Relaxed crystal structures

SrLaMnNbO6 (Pc), relaxed in r2SCAN+U:
{"group": "Pc", "cell": {"a": 5.677, "b": 5.791, "c": 9.856, "beta": 125.14}, "sites": [["Sr", "2a", 0, 0.213, 0], ["La", "2a", 0.4795, 0.298, 0.4974], ["Mn", "2a", 0.2411, 0.2454, 0.7497], ["Nb", "2a", 0.7423, 0.2465, 0.2502], ["O", "2a", 0.0763, 0.0562, 0.2983], ["O", "2a", 0.4302, 0.4509, 0.2134], ["O", "2a", 0.5091, 0.0391, 0.7026], ["O", "2a", 0.5792, 0.2791, 0.0122], ["O", "2a", 0.8869, 0.2251, 0.4903], ["O", "2a", 0.994, 0.4798, 0.7977]]}

MnIr2O4 (Fd-3m), relaxed in r2SCAN+U:
{"group": "Fd-3m", "origin": 2, "cell": {"a": 8.753}, "sites": [["Mn", "8a", 0.125, 0.125, 0.125], ["Ir", "16d", 0.5, 0.5, 0.5], ["O", "32e", 0.2638, 0.2638, 0.2638]]}

Cu2MnSnO4 (P2/m), relaxed in r2SCAN+U:
{"group": "P2/m", "cell": {"a": 5.633, "b": 3.218, "c": 6.083, "beta": 109.32}, "sites": [["Mn", "1a", 0, 0, 0], ["Sn", "1e", 0.5, 0.5, 0], ["Cu", "1f", 0, 0.5, 0.5], ["Cu", "1g", 0.5, 0, 0.5], ["O", "2m", 0.4138, 0, 0.1834], ["O", "2n", 0.8762, 0.5, 0.1796]]}

Mn3PtO6 (Cmmm), relaxed in r2SCAN+U:
{"group": "Cmmm", "cell": {"a": 7.148, "b": 9.855, "c": 3.001}, "sites": [["Pt", "2a", 0, 0, 0], ["Mn", "4f", 0.25, 0.25, 0.5], ["Mn", "2b", 0.5, 0, 0], ["O", "8p", 0.2052, 0.1307, 0], ["O", "4j", 0, 0.3365, 0.5]]}

MnRh2O4 (Pnma), relaxed in r2SCAN+U:
{"group": "Pnma", "cell": {"a": 9.108, "b": 3.024, "c": 10.538}, "sites": [["Mn", "4c", 0.7658, 0.25, 0.6566], ["Rh", "4c", 0.3984, 0.25, 0.0974], ["Rh", "4c", 0.4549, 0.25, 0.6205], ["O", "4c", 0.1862, 0.25, 0.1728], ["O", "4c", 0.1132, 0.25, 0.4568], ["O", "4c", 0.5748, 0.25, 0.7822], ["O", "4c", 0.402, 0.25, 0.431]]}

MnRh2O4 (P2/m), relaxed in r2SCAN+U:
{"group": "P2/m", "cell": {"a": 5.227, "b": 3.117, "c": 5.118, "beta": 107.82}, "sites": [["Rh", "1a", 0, 0, 0], ["Rh", "1e", 0.5, 0.5, 0], ["Mn", "1f", 0, 0.5, 0.5], ["O", "2m", 0.736, 0, 0.2227], ["O", "2n", 0.2205, 0.5, 0.2126]]}

MnPdPt2O6 (Cmmm), relaxed in r2SCAN+U:
{"group": "Cmmm", "cell": {"a": 7.141, "b": 10.059, "c": 3.166}, "sites": [["Pd", "2a", 0, 0, 0], ["Pt", "4f", 0.25, 0.25, 0.5], ["Mn", "2b", 0.5, 0, 0], ["O", "8p", 0.2103, 0.1284, 0], ["O", "4j", 0, 0.3463, 0.5]]}

MnPdPt2O6 (P2/m), relaxed in r2SCAN+U:
{"group": "P2/m", "cell": {"a": 6.15, "b": 3.169, "c": 6.162, "beta": 108.96}, "sites": [["Pt", "1a", 0, 0, 0], ["Mn", "1g", 0.5, 0, 0.5], ["Pd", "1f", 0, 0.5, 0.5], ["Pt", "1e", 0.5, 0.5, 0], ["O", "2m", 0.0819, 0, 0.3344], ["O", "2m", 0.3381, 0, 0.0817], ["O", "2n", 0.6514, 0.5, 0.3457]]}

MnPdPt2O6 (P2/m), relaxed in r2SCAN+U:
{"group": "P2/m", "cell": {"a": 6.384, "b": 3.005, "c": 6.195, "beta": 104.93}, "sites": [["Pt", "1a", 0, 0, 0], ["Pd", "1g", 0.5, 0, 0.5], ["Mn", "1f", 0, 0.5, 0.5], ["Pt", "1e", 0.5, 0.5, 0], ["O", "2m", 0.0528, 0, 0.3259], ["O", "2m", 0.3183, 0, 0.0617], ["O", "2n", 0.6227, 0.5, 0.3409]]}
